Relaxed point defects in SnTiO3 (P4mm)

Each is one defect in a periodic cell, named by the atoms that it adds and removes. Nearby atoms may have rearranged, and its site needn't be the most stable one. Unless it was free, the lattice is the bulk crystal's, which may come from another functional.

Sn in place of one O atom (O35Sn13Ti12, charge +3, atomic moments summing to 0.8 μB), loosely relaxed in r2SCAN:
60
Lattice="7.6109 -3.8054 4.5785 3.8054 7.6109 -4.5785 -3.8054 7.6109 4.5785" pbc="T T T"
Ti 5.674 5.812 -2.738
O 5.523 5.735 -0.986
O 2.214 5.998 -0.994
O 2.067 9.373 -0.97
Sn 4.09 4.102 -0.221
Sn 7.6 3.82 0.002
Sn 3.503 7.503 -0.038
Sn 3.673 11.558 0.041
Sn 7.559 7.572 0.198
Ti 2.022 2.019 0.98
O -0.042 1.937 1.172
O 0.003 13.279 1.245
O 1.822 0.002 1.258
O 3.824 1.843 1.334
O 1.925 3.845 1.334
O 5.671 3.845 1.34
O 9.542 3.813 1.27
O -0.045 5.706 1.315
O 3.8 5.786 1.299
O 1.875 7.59 1.319
O 1.925 11.404 1.342
O 7.606 1.935 1.397
O 7.6 5.701 1.396
O -0.016 9.489 1.354
O 3.795 9.462 1.618
O 5.813 7.6 1.692
Ti 9.532 1.931 1.847
Ti 5.663 1.911 1.888
Ti 1.831 5.641 1.903
Ti 9.575 5.686 1.876
Ti 1.926 9.509 1.986
Ti 5.681 5.732 2.066
Ti 5.651 9.501 2.176
Sn 1.613 1.753 3.625
O 5.673 1.796 3.629
O 1.713 5.668 3.648
O 5.628 -1.663 3.722
O -1.644 5.452 3.74
O -1.972 9.474 3.657
O 1.866 9.478 3.719
O 5.625 5.567 3.795
O 5.637 9.481 3.928
Sn 7.306 0.133 4.36
Sn 0.277 7.48 4.395
Sn 7.525 3.843 4.538
Sn 7.534 11.382 4.471
Sn 7.614 7.571 4.559
Sn 3.84 7.657 4.56
Sn 3.786 3.785 4.745
O 5.666 0.027 5.897
O 0.007 5.699 5.905
O 1.924 7.588 5.889
O 5.684 3.784 5.96
O 3.795 5.666 5.962
O 5.704 7.6 5.982
O 3.817 1.913 6.167
O 1.905 3.804 6.196
Ti 5.708 5.719 6.471
Ti 5.715 1.891 6.593
Ti 1.896 5.706 6.577

Sn in place of one O atom (O35Sn13Ti12, charge +5, atomic moments summing to 0.8 μB), loosely relaxed in r2SCAN:
60
Lattice="7.6109 -3.8054 4.5785 3.8054 7.6109 -4.5785 -3.8054 7.6109 4.5785" pbc="T T T"
Ti 5.625 5.861 -2.635
Sn 4.219 9.549 -1.198
O 2.069 9.553 -1.189
O 2.277 5.918 -0.923
O 5.304 5.873 -0.882
O 1.948 1.883 -0.848
Sn 4.097 3.943 -0.158
Sn 7.619 3.667 -0.081
Sn 7.481 7.709 0.019
Sn 0.087 11.365 -0.015
Sn 3.73 7.206 0.171
Ti 2.055 1.928 1.012
O 9.516 3.788 1.242
O -0.023 1.94 1.259
O -0.004 5.684 1.304
O 7.548 5.8 1.326
O -0.003 13.306 1.252
O 1.777 0.04 1.353
O 3.865 1.84 1.359
O 7.653 1.898 1.377
O 1.901 3.761 1.424
O 5.744 3.81 1.36
O 3.802 5.599 1.44
O 1.977 7.531 1.415
O 0.053 9.49 1.373
O 1.952 11.478 1.391
O 5.594 7.591 1.464
O 3.796 9.527 1.476
Ti 9.422 5.735 1.634
Ti 5.733 1.905 1.924
Ti 9.567 1.917 1.928
Ti 1.81 5.557 1.972
Ti 1.978 9.495 1.98
Ti 5.744 5.676 2.058
Ti 5.637 9.515 2.063
O 5.772 1.858 3.662
O -1.586 5.471 3.689
O 1.543 5.547 3.733
O 1.971 9.481 3.726
O 5.753 -1.805 3.811
O 5.753 5.584 3.789
O 5.599 9.518 3.803
Sn 7.371 0.201 4.35
Sn 0.358 7.552 4.424
Sn 7.484 11.296 4.438
Sn 7.624 3.84 4.555
Sn 3.933 7.62 4.592
Sn 3.83 3.809 4.659
Sn -0.039 4.237 4.765
O 5.662 0.075 5.769
O 1.988 7.576 5.948
O 5.744 3.778 5.962
O 3.849 5.63 6.024
O 5.744 7.58 6.001
O 3.755 1.915 6.067
O 1.805 3.851 6.067
O -0.008 5.83 6.053
Ti 5.724 1.886 6.54
Ti 5.763 5.695 6.509
Ti 1.975 5.731 6.649

Sn in place of one O atom (O35Sn13Ti12, charge -1, atomic moments summing to 0.8 μB), loosely relaxed in r2SCAN:
60
Lattice="7.6109 -3.8054 4.5785 3.8054 7.6109 -4.5785 -3.8054 7.6109 4.5785" pbc="T T T"
Ti 5.634 5.216 -2.304
O 1.754 2.095 -1.077
O 2.033 9.498 -0.958
O 1.91 5.681 -0.897
O 5.706 5.485 -0.543
Sn 3.858 7.755 -0.131
Sn 3.55 11.528 -0.133
Sn 7.427 3.725 -0.013
Sn 7.584 7.541 -0.019
Sn 3.759 3.894 0.1
Sn 2.014 -0.045 1.052
O 1.993 7.6 1.202
O 1.859 11.194 1.217
O 1.805 3.995 1.324
O 0 5.885 1.288
O 5.725 7.585 1.335
O -0.045 9.491 1.29
O 7.617 1.847 1.383
O 9.741 3.764 1.35
O 7.674 5.759 1.433
O 3.785 9.441 1.445
O 0.067 2.123 1.498
O 5.833 3.798 1.485
O 3.788 5.635 1.506
O 0.005 12.982 1.596
O 3.766 2.214 1.684
Ti 5.687 9.542 1.751
Ti 5.736 5.725 1.922
Ti 9.608 5.688 1.89
Ti 1.87 5.815 1.908
Ti 5.649 1.913 2.01
Ti 9.564 1.89 1.96
Ti 1.87 9.398 2.035
Ti 1.893 2.303 2.307
O -1.725 5.442 3.485
O 5.867 9.637 3.548
O 5.978 -2.043 3.592
O 5.747 1.924 3.738
O 1.564 5.846 3.685
O 5.712 5.756 3.667
O 2.087 9.922 3.732
O 1.815 1.867 4.037
Sn 0.432 7.744 3.981
Sn 7.12 11.35 4.105
Sn 7.699 -0.147 4.438
Sn 3.813 3.823 4.544
Sn 7.583 3.805 4.46
Sn 7.578 7.535 4.509
Sn 3.856 7.678 4.531
O 5.729 -0.03 5.801
O 3.831 1.82 5.828
O 3.734 5.83 5.764
O 5.65 7.622 5.776
O 1.717 7.659 5.826
O 5.579 3.821 5.892
O 2.121 3.83 5.974
O -0.055 5.343 6.229
Ti 5.731 1.823 6.335
Ti 1.798 5.715 6.422
Ti 5.642 5.736 6.37
